Relaxed surfaces of RaBaO4 (Pnma)

Miller indices refer to the conventional cell with roughly a = 17.2 Å, b = 5.5 Å, c = 4.4 Å. A slab's termination, or an adsorbate's site, needn't be the most stable one. Unless it was free, the lattice is the bulk crystal's, which may come from another functional.

A (401) slab (16 Ba, 64 O and 16 Ra atoms), relaxed in r2SCAN+rVV10:
96
Lattice="5.4539 0 0 0 24.5892 0 0 0 27.577" pbc="T T F"
O 4.09 15.895 7.935
O 1.363 18.836 8.245
Ba 4.09 13.064 8.625
O 4.09 21.583 8.666
Ba 1.363 16.115 8.763
O 1.363 12.191 8.927
O 1.363 13.656 8.908
O 1.363 24.369 8.932
Ra 1.363 9.524 9.035
O 4.09 10.335 8.956
Ra 4.09 18.742 9.023
O 4.09 8.853 9.114
O 1.363 6.828 9.245
Ra 4.09 6.092 9.318
O 4.09 15.827 9.422
Ra 1.363 21.548 9.356
O 1.363 5.352 9.463
Ba 1.363 2.568 9.728
O 4.09 3.442 9.665
O 1.363 18.667 9.728
O 4.09 1.981 9.816
Ba 4.09 24.099 9.955
O 4.09 21.336 10.143
O 1.363 24.267 10.407
O 4.09 12.824 11.046
O 1.363 15.758 11.342
Ba 4.09 9.922 11.613
Ba 1.363 12.992 11.628
O 4.09 18.444 11.702
O 1.363 9.051 11.813
O 1.363 10.517 11.837
O 4.09 7.168 11.936
Ra 1.363 6.381 12.04
O 1.363 21.252 11.998
O 4.09 5.694 12.132
Ra 4.09 15.601 12.091
O 1.363 3.661 12.26
O 1.363 2.18 12.393
Ra 4.09 2.989 12.437
Ra 1.363 18.404 12.434
O 4.09 12.75 12.506
O 4.09 0.32 12.689
O 4.09 23.444 12.703
O 1.363 15.553 12.807
Ba 4.09 20.972 12.887
Ba 1.363 24.048 12.899
O 4.09 18.237 13.174
O 1.363 21.174 13.463
O 4.09 9.665 14.114
O 1.363 12.602 14.403
Ba 4.09 6.792 14.678
Ba 1.363 9.868 14.69
O 4.09 15.286 14.77
O 1.363 5.931 14.888
O 1.363 7.396 14.874
Ra 1.363 3.262 15.14
Ra 4.09 12.436 15.143
O 1.363 18.09 15.071
O 4.09 4.07 15.184
O 4.09 2.589 15.317
O 1.363 0.556 15.445
Ra 1.363 15.239 15.486
Ra 4.09 24.458 15.537
O 4.09 9.587 15.579
O 1.363 23.671 15.641
O 4.09 20.323 15.74
O 4.09 21.789 15.764
O 1.363 12.395 15.875
Ba 4.09 17.847 15.949
Ba 1.363 20.918 15.964
O 4.09 15.082 16.235
O 1.363 18.015 16.531
O 4.09 6.573 17.17
O 1.363 9.503 17.434
Ba 1.363 6.741 17.622
Ba 4.09 3.683 17.849
O 1.363 4.269 17.76
O 4.09 12.172 17.849
O 1.363 2.808 17.912
O 4.09 0.899 18.114
Ra 4.09 9.292 18.22
O 1.363 15.013 18.155
Ra 1.363 0.158 18.259
O 4.09 24.012 18.332
Ra 4.09 21.315 18.542
O 1.363 21.986 18.462
O 4.09 6.47 18.645
Ra 1.363 12.097 18.554
O 1.363 20.504 18.621
O 4.09 17.184 18.669
O 4.09 18.648 18.65
Ba 4.09 14.724 18.814
O 1.363 9.256 18.911
Ba 1.363 17.775 18.952
O 4.09 12.003 19.332
O 1.363 14.944 19.642

A (401) slab (24 Ba, 96 O and 24 Ra atoms), relaxed in r2SCAN+rVV10 with the first 48 atoms held:
144
Lattice="5.4539 0 0 0 24.5892 0 0 0 33.7234" pbc="T T F"
O 4.09 9.678 14.106
O 1.363 12.61 14.378
Ba 4.09 6.822 14.704
Ba 1.363 9.879 14.687
O 4.09 15.321 14.796
O 1.363 7.399 14.915
O 1.363 5.929 14.965
O 4.09 4.052 15.052
O 1.363 18.112 15.075
O 4.09 2.572 15.243
Ra 1.363 3.269 15.177
Ra 4.09 12.471 15.158
O 1.363 0.553 15.407
Ra 1.363 15.243 15.492
Ra 4.09 24.445 15.473
O 4.09 9.603 15.575
O 1.363 23.663 15.598
O 4.09 20.316 15.735
O 4.09 21.786 15.685
O 1.363 12.394 15.854
Ba 1.363 20.893 15.946
Ba 4.09 17.836 15.963
O 4.09 15.105 16.273
O 1.363 18.037 16.544
O 4.09 6.552 17.18
O 1.363 9.484 17.451
Ba 4.09 3.697 17.777
Ba 1.363 6.754 17.76
O 4.09 12.196 17.869
O 1.363 2.804 18.038
O 1.363 4.274 17.988
O 4.09 0.926 18.125
O 1.363 14.987 18.148
Ra 4.09 9.346 18.231
Ra 1.363 0.144 18.25
O 4.09 24.036 18.316
Ra 4.09 21.32 18.546
O 1.363 22.018 18.481
O 4.09 6.478 18.649
Ra 1.363 12.118 18.565
O 1.363 20.538 18.672
O 4.09 17.19 18.809
O 4.09 18.661 18.758
O 1.363 9.269 18.927
Ba 4.09 14.71 19.037
Ba 1.363 17.767 19.02
O 4.09 11.98 19.346
O 1.363 14.912 19.617
O 4.09 15.899 7.941
O 1.363 18.834 8.245
Ba 4.09 13.065 8.63
O 4.09 21.578 8.653
Ba 1.363 16.113 8.768
O 1.363 12.191 8.926
O 1.363 13.656 8.91
O 1.363 24.373 8.912
Ra 1.363 9.524 9.045
O 4.09 10.336 8.956
Ra 4.09 18.736 9.022
O 4.09 8.854 9.115
Ra 4.09 6.099 9.339
O 1.363 6.828 9.285
Ra 1.363 21.544 9.346
O 4.09 15.828 9.428
O 1.363 5.352 9.508
O 4.09 3.441 9.634
Ba 1.363 2.571 9.74
O 1.363 18.669 9.729
O 4.09 1.98 9.781
Ba 4.09 24.099 9.925
O 4.09 21.337 10.131
O 1.363 24.273 10.387
O 4.09 12.829 11.051
O 1.363 15.759 11.348
Ba 4.09 9.926 11.615
Ba 1.363 12.993 11.634
O 4.09 18.436 11.703
O 1.363 9.051 11.827
O 1.363 10.518 11.839
O 4.09 7.18 11.958
O 1.363 21.247 11.992
O 4.09 5.705 12.147
Ra 1.363 6.384 12.081
Ra 4.09 15.6 12.101
O 1.363 3.667 12.307
O 1.363 2.185 12.427
Ra 4.09 2.993 12.404
Ra 1.363 18.4 12.435
O 4.09 12.757 12.512
O 4.09 0.315 12.657
O 4.09 23.439 12.679
O 1.363 15.555 12.812
Ba 4.09 20.966 12.874
Ba 1.363 24.044 12.872
O 4.09 18.237 13.177
O 1.363 21.169 13.457
O 4.09 3.42 20.267
O 1.363 6.352 20.547
Ba 1.363 3.623 20.849
Ba 4.09 0.545 20.851
O 4.09 9.034 20.911
O 1.363 1.15 21.045
O 1.363 24.274 21.066
O 1.363 11.833 21.212
Ra 4.09 6.19 21.289
Ra 1.363 21.596 21.319
O 4.09 22.404 21.297
O 4.09 20.922 21.417
Ra 1.363 8.989 21.622
Ra 4.09 18.205 21.643
O 1.363 18.884 21.576
O 4.09 3.342 21.732
O 1.363 17.409 21.766
O 4.09 14.072 21.884
O 4.09 15.538 21.897
O 1.363 6.153 22.02
Ba 4.09 11.596 22.089
Ba 1.363 14.663 22.108
O 4.09 8.83 22.376
O 1.363 11.761 22.673
O 4.09 0.317 23.336
O 1.363 3.252 23.592
Ba 1.363 0.491 23.799
O 1.363 22.609 23.943
O 4.09 5.92 23.995
Ba 4.09 22.018 23.983
O 1.363 21.148 24.089
O 4.09 19.237 24.215
O 1.363 8.761 24.295
Ra 4.09 3.045 24.377
O 4.09 17.761 24.438
Ra 1.363 18.49 24.385
O 1.363 15.735 24.608
Ra 1.363 5.854 24.701
Ra 4.09 15.065 24.678
O 4.09 0.216 24.811
O 4.09 10.933 24.813
O 4.09 12.398 24.798
O 1.363 14.254 24.767
Ba 4.09 8.476 24.955
O 1.363 3.011 25.07
Ba 1.363 11.524 25.093
O 4.09 5.755 25.479
O 1.363 8.69 25.782
